Relaxed surfaces of TiTa2B2 (P4/mbm)

Miller indices refer to the conventional cell with roughly a = 6.1 Å, c = 3.3 Å. A slab's termination, or an adsorbate's site, needn't be the most stable one. Unless it was free, the lattice is the bulk crystal's, which may come from another functional.

A (110) slab (8 B, 8 Ta and 4 Ti atoms), relaxed in r2SCAN:
20
Lattice="3.2533 0 0 0 8.6441 0 0 0 23.5441" pbc="T T F"
Ti 0 0.003 7.514
Ta 1.627 2.088 8.183
B 0 6.548 8.885
Ta 1.627 5.019 9.516
B 0 1.209 9.601
B 0 3.07 9.616
Ta 1.627 8.017 9.635
B 0 6.487 10.638
Ta 1.627 2.146 11.149
Ti 0 4.312 11.711
Ti 0 8.634 11.833
Ta 1.627 6.468 12.395
B 0 2.165 12.906
Ta 1.627 3.695 13.91
B 0 5.531 13.943
B 0 7.392 13.928
Ta 1.627 0.697 14.028
B 0 2.226 14.659
Ta 1.627 6.41 15.361
Ti 0 4.325 16.03

A (110) slab with H added as an adsorbate (16 B, 1 H, 16 Ta and 8 Ti atoms), relaxed in r2SCAN with the first 22 atoms held:
41
Lattice="6.5065 0 0 0 8.6441 0 0 0 23.5441" pbc="T T F"
Ti 0 0.003 6.264
Ti 3.253 0.003 6.264
Ta 1.627 2.088 6.933
Ta 4.88 2.088 6.933
B 0 6.548 7.635
B 3.253 6.548 7.635
Ta 1.627 5.019 8.266
Ta 4.88 5.019 8.266
B 0 1.209 8.351
B 3.253 1.209 8.351
B 0 3.07 8.366
B 3.253 3.07 8.366
Ta 1.627 8.017 8.385
Ta 4.88 8.017 8.385
B 0 6.487 9.388
B 3.253 6.487 9.388
Ta 1.627 2.146 9.899
Ta 4.88 2.146 9.899
Ti 0 4.312 10.461
Ti 3.253 4.312 10.461
Ti 0 8.634 10.583
Ti 3.253 8.634 10.583
Ta 1.623 6.466 11.146
Ta 4.883 6.466 11.146
B 0 2.171 11.657
B 3.253 2.165 11.654
Ta 1.633 3.691 12.666
Ta 4.874 3.691 12.666
B 0 5.527 12.684
B 3.253 5.534 12.688
B 0 7.391 12.697
B 3.253 7.396 12.676
Ta 1.63 0.696 12.771
Ta 4.876 0.696 12.771
B 0 2.22 13.403
B 3.253 2.211 13.41
Ta 1.62 6.403 14.109
Ta 4.886 6.403 14.109
Ti 0 4.305 14.78
Ti 3.253 4.356 14.757
H 3.253 6.243 15.362

A (110) slab with H added as an adsorbate (16 B, 1 H, 16 Ta and 8 Ti atoms), relaxed in r2SCAN with the first 22 atoms held:
41
Lattice="6.5065 0 0 0 8.6441 0 0 0 23.5441" pbc="T T F"
Ti 0 0.003 6.264
Ti 3.253 0.003 6.264
Ta 1.627 2.088 6.933
Ta 4.88 2.088 6.933
B 0 6.548 7.635
B 3.253 6.548 7.635
Ta 1.627 5.019 8.266
Ta 4.88 5.019 8.266
B 0 1.209 8.351
B 3.253 1.209 8.351
B 0 3.07 8.366
B 3.253 3.07 8.366
Ta 1.627 8.017 8.385
Ta 4.88 8.017 8.385
B 0 6.487 9.388
B 3.253 6.487 9.388
Ta 1.627 2.146 9.899
Ta 4.88 2.146 9.899
Ti 0 4.312 10.461
Ti 3.253 4.312 10.461
Ti 0 8.634 10.583
Ti 3.253 8.634 10.583
Ta 1.627 6.469 11.147
Ta 4.88 6.469 11.145
B 0.001 2.166 11.659
B 3.252 2.166 11.659
Ta 4.88 3.7 12.65
Ta 1.627 3.692 12.658
B 3.256 5.526 12.684
B 6.504 5.526 12.684
B 0 7.39 12.7
B 3.253 7.39 12.7
Ta 1.627 0.692 12.782
Ta 4.88 0.699 12.779
B 0 2.232 13.414
B 3.254 2.232 13.415
Ta 1.627 6.383 14.101
Ta 4.88 6.384 14.105
Ti 3.27 4.309 14.785
Ti 6.489 4.309 14.785
H 1.626 5.176 15.664
